Relaxed point defects in Ti8C3N2 (C2/m)

Each is one defect in a periodic cell, named by the atoms that it adds and removes. Nearby atoms may have rearranged, and its site needn't be the most stable one. Unless it was free, the lattice is the bulk crystal's, which may come from another functional.

One interstitial He atom (C15HeN10Ti40), relaxed in r2SCAN with the lattice free:
66
Lattice="7.0583 -3.0328 -4.9466 -8.6844 -0.001 -4.9481 5.2476 9.0954 0.0026" pbc="T T T"
Ti -0.797 -1.562 -8.617
Ti 1.876 0.033 -8.635
Ti -0.803 1.607 -8.619
Ti 1.802 3.054 -8.559
Ti 4.444 4.625 -8.597
Ti 1.878 6.082 -8.637
C -2.543 -1.487 -7.469
N 0.084 0.025 -7.512
C -2.545 1.53 -7.469
N 5.323 3.056 -7.473
N 0.084 6.083 -7.478
C 2.696 -1.497 -7.43
C 2.699 1.559 -7.434
N 0.083 3.053 -7.408
C 2.705 4.558 -7.44
N 5.327 6.087 -7.404
Ti -1.63 0.02 -6.405
Ti 0.958 -1.437 -6.275
Ti 0.959 1.483 -6.274
Ti -4.273 1.585 -6.276
Ti 6.213 1.594 -6.281
Ti 3.603 3.057 -6.316
Ti 6.209 4.518 -6.277
Ti 0.967 4.62 -6.279
Ti -1.633 6.079 -6.318
Ti 8.842 6.086 -6.312
Ti 0.976 7.546 -6.276
Ti 3.524 0.036 -6.23
Ti -1.711 3.05 -6.248
Ti 3.533 6.086 -6.242
C 1.808 0.023 -4.963
C -3.449 3.063 -4.965
C 7.039 3.061 -4.968
C 1.794 6.074 -4.964
He -1.744 0.029 -4.656
Ti 0.127 0.018 -3.656
Ti 5.311 3.058 -3.693
Ti -2.62 4.529 -3.651
Ti 7.878 4.518 -3.655
Ti 2.625 4.613 -3.652
Ti 0.06 6.077 -3.684
Ti 2.643 -1.439 -3.648
Ti -5.248 0.025 -3.613
Ti 5.231 0.023 -3.638
Ti 2.641 1.482 -3.645
Ti -2.645 1.656 -3.608
Ti -0.009 3.048 -3.61
Ti 5.236 6.09 -3.607
Ti 2.601 7.485 -3.608
N -1.736 0.021 -2.497
N 3.53 0.02 -2.456
C 0.908 1.549 -2.484
N 3.52 3.052 -2.529
C 0.892 4.552 -2.488
C 6.144 4.581 -2.492
C 0.885 7.605 -2.481
C 6.157 7.583 -2.481
N -1.732 3.064 -2.445
N 3.516 6.073 -2.44
Ti 1.8 3.053 -1.371
Ti 1.742 0.018 -1.286
Ti -0.834 1.482 -1.327
Ti 4.408 4.51 -1.333
Ti 1.716 6.072 -1.284
Ti 4.415 7.649 -1.32
C -0.011 0.015 -0.023

One interstitial F atom (C15FN10Ti40), relaxed in r2SCAN with the lattice free:
66
Lattice="7.0483 -3.037 -4.9259 -8.68 -0.0007 -4.9392 5.2428 9.1092 0.0057" pbc="T T T"
Ti 1.912 -0.001 -8.579
Ti 1.902 6.059 -8.583
Ti -0.758 -1.634 -8.522
Ti -0.76 1.631 -8.519
Ti 1.836 3.035 -8.511
Ti 4.47 4.596 -8.548
C -2.502 -1.509 -7.398
C 2.737 -1.534 -7.393
N 0.1 -0.002 -7.445
C -2.503 1.505 -7.394
C 2.735 1.53 -7.391
N 5.35 3.045 -7.44
C 2.734 4.536 -7.388
N 0.111 6.072 -7.43
N 0.12 3.048 -7.342
N 5.365 6.059 -7.339
Ti -1.598 -0.004 -6.271
Ti 6.231 1.629 -6.263
Ti 3.631 3.032 -6.271
Ti -1.605 6.072 -6.276
Ti 8.879 6.07 -6.268
Ti 1.004 -1.468 -6.231
Ti 3.56 -0.004 -6.205
Ti 1.002 1.462 -6.228
Ti -4.245 1.574 -6.236
Ti -1.68 3.042 -6.194
Ti 6.245 4.508 -6.231
Ti 0.996 4.605 -6.232
Ti 3.563 6.062 -6.192
Ti 1.001 7.528 -6.233
C 1.835 -0.004 -4.93
F 7.076 -0.002 -4.923
C -3.411 3.036 -4.929
C 7.076 3.042 -4.921
C 1.833 6.071 -4.927
C -3.409 9.1 -4.932
Ti 0.104 -0.01 -3.665
Ti 0.104 6.079 -3.661
Ti 2.671 -1.466 -3.624
Ti -5.207 0 -3.588
Ti 5.26 -0.001 -3.552
Ti 2.669 1.458 -3.623
Ti -2.578 1.57 -3.631
Ti 0.022 3.037 -3.588
Ti 5.338 3.048 -3.645
Ti -2.58 4.5 -3.628
Ti 7.906 4.512 -3.614
Ti 2.666 4.614 -3.62
Ti 5.272 6.069 -3.577
Ti 2.671 7.536 -3.621
N -1.696 -0.015 -2.517
C 0.927 1.527 -2.464
N 3.551 3.037 -2.502
C 0.926 4.541 -2.461
C 6.171 4.571 -2.451
C 0.933 7.605 -2.465
C 6.176 7.571 -2.463
N 3.553 -0.004 -2.417
N -1.676 3.034 -2.414
N 3.555 6.069 -2.423
Ti 1.845 3.034 -1.368
Ti 1.766 -0.015 -1.275
Ti -0.816 1.401 -1.34
Ti 4.433 4.499 -1.296
Ti 1.764 6.082 -1.27
Ti 4.441 7.63 -1.3

One interstitial B atom (BC15N10Ti40), relaxed in r2SCAN with the lattice free:
66
Lattice="7.0335 -3.0357 -4.9347 -8.6766 0.0008 -4.9699 5.236 9.1061 0.0113" pbc="T T T"
Ti -0.794 -1.58 -8.595
Ti 1.879 0.01 -8.618
Ti -0.807 1.57 -8.596
Ti 4.441 4.608 -8.587
Ti 1.867 6.06 -8.627
Ti 1.795 3.035 -8.543
C -2.538 -1.516 -7.462
N 0.082 -0.001 -7.474
C -2.543 1.512 -7.465
N 5.312 3.035 -7.452
N 0.065 6.063 -7.476
C 2.693 -1.521 -7.4
C 2.696 1.532 -7.425
N 0.078 3.033 -7.399
C 2.695 4.536 -7.426
N 5.309 6.07 -7.377
Ti 0.949 -1.458 -6.267
Ti -1.693 -0.001 -6.304
Ti -4.246 1.531 -6.259
Ti 0.95 1.46 -6.264
Ti -1.713 3.045 -6.254
Ti 3.596 3.033 -6.308
Ti 6.198 4.498 -6.255
Ti 0.949 4.612 -6.276
Ti -1.638 6.078 -6.325
Ti 8.823 6.072 -6.254
Ti 3.524 0.008 -6.224
Ti 6.206 1.577 -6.246
Ti 3.512 6.058 -6.233
Ti 0.988 7.572 -6.245
B -3.439 -0.001 -4.964
C 1.797 0 -4.953
C -3.434 3.079 -4.963
C 1.791 6.024 -4.953
C 7.034 3.034 -4.941
Ti 0.073 -0.001 -3.67
Ti -2.631 1.532 -3.671
Ti 5.3 3.041 -3.674
Ti 0.07 6.059 -3.663
Ti 2.603 7.573 -3.658
Ti 2.629 -1.464 -3.64
Ti -5.186 -0.002 -3.623
Ti 5.245 -0.005 -3.627
Ti 2.628 1.466 -3.639
Ti -0.005 3.026 -3.591
Ti -2.592 4.492 -3.64
Ti 7.861 4.491 -3.636
Ti 2.627 4.618 -3.633
Ti 5.231 6.075 -3.591
N -1.717 -0.001 -2.465
N 3.515 -0.002 -2.493
C 0.899 1.527 -2.477
N 3.508 3.042 -2.516
C 0.902 4.535 -2.474
C 6.132 4.568 -2.473
C 0.9 7.592 -2.451
C 6.135 7.576 -2.469
N -1.707 3.041 -2.44
N 3.526 6.061 -2.43
Ti 1.803 3.028 -1.355
Ti 1.725 -0.002 -1.288
Ti -0.831 1.461 -1.317
Ti 4.407 4.485 -1.313
Ti 1.733 6.062 -1.272
Ti 4.406 7.637 -1.307
C 5.237 9.103 0.006

One interstitial Be atom (BeC15N10Ti40), relaxed in r2SCAN with the lattice free:
66
Lattice="7.0526 -3.0344 -4.9572 -8.6849 -0.0002 -4.9701 5.2465 9.1059 0.0037" pbc="T T T"
Ti 1.89 6.063 -8.655
Ti -0.789 -1.574 -8.62
Ti 1.897 0.006 -8.648
Ti -0.795 1.583 -8.627
Ti 1.81 3.043 -8.567
Ti 4.453 4.613 -8.606
C -2.535 -1.509 -7.486
N 0.1 0.009 -7.515
C -2.536 1.521 -7.493
N 5.332 3.043 -7.478
N 0.078 6.064 -7.508
C 2.711 -1.511 -7.414
C 2.712 1.541 -7.45
N 0.09 3.043 -7.419
C 2.711 4.545 -7.447
N 5.322 6.078 -7.381
Ti -1.622 0.008 -6.368
Ti 0.965 -1.445 -6.28
Ti 0.97 1.473 -6.29
Ti -4.276 1.586 -6.328
Ti 6.229 1.588 -6.275
Ti -1.707 3.037 -6.267
Ti 3.613 3.044 -6.33
Ti 6.217 4.503 -6.269
Ti 0.965 4.616 -6.29
Ti -1.634 6.076 -6.339
Ti 8.849 6.083 -6.285
Ti 0.964 7.532 -6.319
Ti 3.533 0.024 -6.241
Ti 3.526 6.08 -6.249
C -8.673 0 -4.975
Be -3.438 0.007 -4.971
C 1.796 0.015 -4.968
C 7.054 3.043 -4.963
C -3.429 3.08 -4.971
C 1.799 6.041 -4.968
Ti 2.625 -1.453 -3.661
Ti 0.06 0.009 -3.684
Ti 2.623 1.475 -3.66
Ti 5.32 3.055 -3.699
Ti 7.878 4.498 -3.652
Ti 0.077 6.084 -3.673
Ti -5.254 0.007 -3.575
Ti 5.258 0.004 -3.642
Ti -2.594 1.589 -3.62
Ti 0.003 3.045 -3.6
Ti -2.595 4.504 -3.649
Ti 2.632 4.627 -3.649
Ti 5.247 6.078 -3.604
Ti 2.646 7.535 -3.612
N -1.712 0.006 -2.452
N 3.52 0.009 -2.52
C 0.904 1.533 -2.486
N 3.518 3.057 -2.54
C 0.905 4.55 -2.482
C 6.15 4.571 -2.487
C 6.151 7.587 -2.483
N -1.708 3.056 -2.431
N 3.536 6.064 -2.43
C 0.905 7.599 -2.446
Ti 1.807 3.043 -1.365
Ti 1.748 0.006 -1.289
Ti -0.816 1.468 -1.312
Ti 4.423 4.494 -1.321
Ti 1.735 6.066 -1.27
Ti 4.432 7.646 -1.309

One interstitial O atom (C15N10OTi40), relaxed in r2SCAN with the lattice free:
66
Lattice="7.0292 -3.0299 -4.9139 -8.6661 -0.0003 -4.9411 5.2316 9.0879 0.01" pbc="T T T"
Ti 1.861 0.016 -8.581
Ti 4.44 4.599 -8.552
Ti 1.866 6.057 -8.583
Ti -0.795 -1.571 -8.546
Ti -0.805 1.566 -8.542
Ti 1.797 3.028 -8.513
C -2.534 -1.506 -7.4
C 2.696 -1.527 -7.388
N 0.072 -0.002 -7.415
C -2.539 1.504 -7.398
C 2.692 1.529 -7.385
N 0.083 3.027 -7.357
N 5.311 3.027 -7.422
C 2.701 4.526 -7.394
N 0.078 6.058 -7.426
N 5.321 6.056 -7.364
Ti 3.597 3.026 -6.266
Ti -1.633 6.066 -6.274
Ti 0.957 -1.463 -6.242
Ti -1.705 -0.002 -6.244
Ti 3.527 -0.003 -6.196
Ti 0.953 1.455 -6.227
Ti -4.238 1.556 -6.219
Ti 6.195 1.562 -6.22
Ti -1.7 3.046 -6.206
Ti 6.199 4.488 -6.237
Ti 0.963 4.595 -6.239
Ti 3.533 6.038 -6.198
Ti 8.829 6.054 -6.238
Ti 0.994 7.528 -6.21
O -3.434 -0.002 -4.938
C 1.803 -0.005 -4.926
C 7.03 3.027 -4.919
C -3.436 3.05 -4.936
C 1.8 6.034 -4.929
Ti 0.083 -0.001 -3.655
Ti -2.63 1.556 -3.655
Ti 0.065 6.038 -3.659
Ti 2.637 -1.465 -3.619
Ti -5.162 -0.002 -3.631
Ti 5.23 0 -3.6
Ti 2.635 1.463 -3.618
Ti -0.003 3.018 -3.591
Ti 5.3 3.035 -3.649
Ti -2.599 4.489 -3.626
Ti 7.865 4.493 -3.618
Ti 2.632 4.594 -3.619
Ti 5.231 6.064 -3.585
Ti 2.602 7.528 -3.646
N -1.723 -0.002 -2.499
C 0.9 1.526 -2.465
N 3.511 3.027 -2.495
C 0.9 4.521 -2.465
C 6.131 4.564 -2.459
C 0.904 7.58 -2.467
C 6.131 7.559 -2.459
N 3.522 -0.001 -2.435
N -1.713 3.026 -2.439
N 3.519 6.057 -2.429
Ti 1.716 -0.002 -1.279
Ti -0.838 1.462 -1.315
Ti 1.8 3.02 -1.339
Ti 4.398 4.491 -1.305
Ti 1.731 6.049 -1.275
Ti 4.395 7.621 -1.306
C -0.004 0.001 -0.007

One interstitial P atom (C15N10PTi40), relaxed in r2SCAN with the lattice free:
66
Lattice="7.107 -3.0503 -4.932 -8.7472 0.0193 -4.9507 5.2706 9.1353 -0.0085" pbc="T T T"
C 3.563 6.092 -9.838
Ti 1.887 0.052 -8.57
Ti -0.821 1.612 -8.555
Ti 1.848 6.155 -8.618
Ti -0.805 -1.565 -8.536
Ti 1.807 3.079 -8.504
Ti 4.439 4.64 -8.527
C -2.543 -1.512 -7.37
C 2.7 -1.504 -7.407
N 0.063 0.03 -7.437
C -2.544 1.566 -7.398
C 2.71 1.568 -7.369
N 0.072 3.073 -7.352
N 5.355 3.081 -7.408
C 2.706 4.572 -7.382
N 0.057 6.078 -7.392
N 5.359 6.107 -7.363
Ti -1.673 0.04 -6.285
Ti -1.67 6.158 -6.292
Ti 8.904 6.177 -6.255
Ti 0.937 -1.433 -6.249
Ti 0.951 1.486 -6.245
Ti 6.243 1.627 -6.22
Ti -4.23 1.785 -6.185
Ti -1.716 3.11 -6.19
Ti 3.618 3.063 -6.249
Ti 0.989 4.607 -6.22
Ti 6.257 4.551 -6.223
Ti 3.561 6.085 -6.19
Ti 1.037 7.428 -6.157
Ti 3.532 -0.032 -6.149
N 4.434 -1.52 -4.919
C 1.744 0.041 -4.923
C 7.081 3.076 -4.907
C -3.45 3.156 -4.894
C 1.835 6.055 -4.884
Ti 2.633 -1.529 -3.748
Ti 5.363 -0.071 -3.67
Ti 2.546 1.616 -3.678
Ti -5.29 0.021 -3.596
Ti 0.03 0.028 -3.637
Ti -2.644 1.64 -3.622
Ti 5.351 3.078 -3.636
Ti 7.92 4.503 -3.579
Ti -2.66 4.571 -3.575
Ti 2.64 4.649 -3.567
Ti 0.053 6.105 -3.63
Ti 5.25 6.106 -3.569
Ti 2.624 7.579 -3.593
Ti -0.043 3.076 -3.534
N -1.776 0.037 -2.489
N 3.532 3.109 -2.457
C 6.122 7.61 -2.46
C 0.874 7.66 -2.452
C 0.834 1.582 -2.428
N -1.759 3.093 -2.416
C 0.881 4.584 -2.427
C 6.179 4.616 -2.44
N 3.516 6.117 -2.4
P 3.523 0.023 -2.295
Ti 1.781 3.073 -1.307
Ti 4.434 4.581 -1.268
Ti 4.376 7.672 -1.295
Ti 1.531 0.026 -1.192
Ti -0.954 1.48 -1.235
Ti 1.707 6.138 -1.244

One interstitial Fe atom (C15FeN10Ti40), relaxed in r2SCAN with the lattice free:
66
Lattice="7.039 -3.0092 -4.9348 -8.7334 0.0061 -5.0462 5.265 9.087 0.0101" pbc="T T T"
Ti -0.89 -1.488 -8.672
Ti 4.405 4.677 -8.653
Ti 1.837 6.097 -8.667
Ti 1.843 0.032 -8.64
Ti 1.78 3.07 -8.579
Ti -0.684 1.614 -8.443
N 5.261 3.123 -7.612
C -2.587 -1.485 -7.451
C 2.676 1.562 -7.46
C 2.679 4.584 -7.482
N 0.03 6.077 -7.53
C 2.672 -1.495 -7.448
N 0.066 0.012 -7.397
C -2.569 1.501 -7.422
N 0.091 3.115 -7.352
N 5.308 6.1 -7.428
Ti 6.094 1.618 -6.542
Ti 3.576 3.083 -6.373
Ti -1.696 6.067 -6.404
Ti 0.947 -1.443 -6.282
Ti -1.701 0.011 -6.289
Ti 3.508 0.038 -6.264
Ti -4.354 1.594 -6.332
Ti -1.776 3.069 -6.277
Ti 6.195 4.492 -6.295
Ti 0.948 4.656 -6.315
Ti 3.521 6.085 -6.269
Ti 8.838 6.083 -6.311
Ti 0.918 7.537 -6.3
Ti 0.989 1.497 -6.234
C 1.796 0 -4.955
C 7.04 2.923 -4.959
C -3.515 3.035 -5.024
C 1.811 6.093 -4.995
C 7.004 -2.981 -4.935
Fe 6.924 0.755 -4.886
Ti -2.685 4.512 -3.758
Ti 0.073 6.109 -3.771
Ti 0.048 -0.005 -3.682
Ti -2.649 1.568 -3.692
Ti -0.003 2.998 -3.72
Ti 5.356 2.966 -3.674
Ti 2.645 4.606 -3.694
Ti 2.63 7.524 -3.652
Ti 2.618 -1.449 -3.627
Ti -5.28 0.017 -3.636
Ti 2.638 1.454 -3.631
Ti 7.892 4.475 -3.62
Ti 5.241 6.058 -3.601
Ti 5.213 -0.03 -3.516
N -1.762 3.028 -2.597
C 0.879 4.541 -2.641
N -1.752 0.015 -2.525
C 0.873 1.536 -2.506
N 3.52 3.027 -2.54
C 6.137 4.548 -2.484
N 3.516 6.056 -2.452
C 0.892 7.585 -2.498
C 6.134 7.564 -2.467
N 3.477 0.005 -2.382
Ti 1.734 3.062 -1.392
Ti 1.682 0.014 -1.275
Ti -0.832 1.527 -1.304
Ti 4.385 4.482 -1.327
Ti 1.688 6.008 -1.318
Ti 4.389 7.642 -1.313
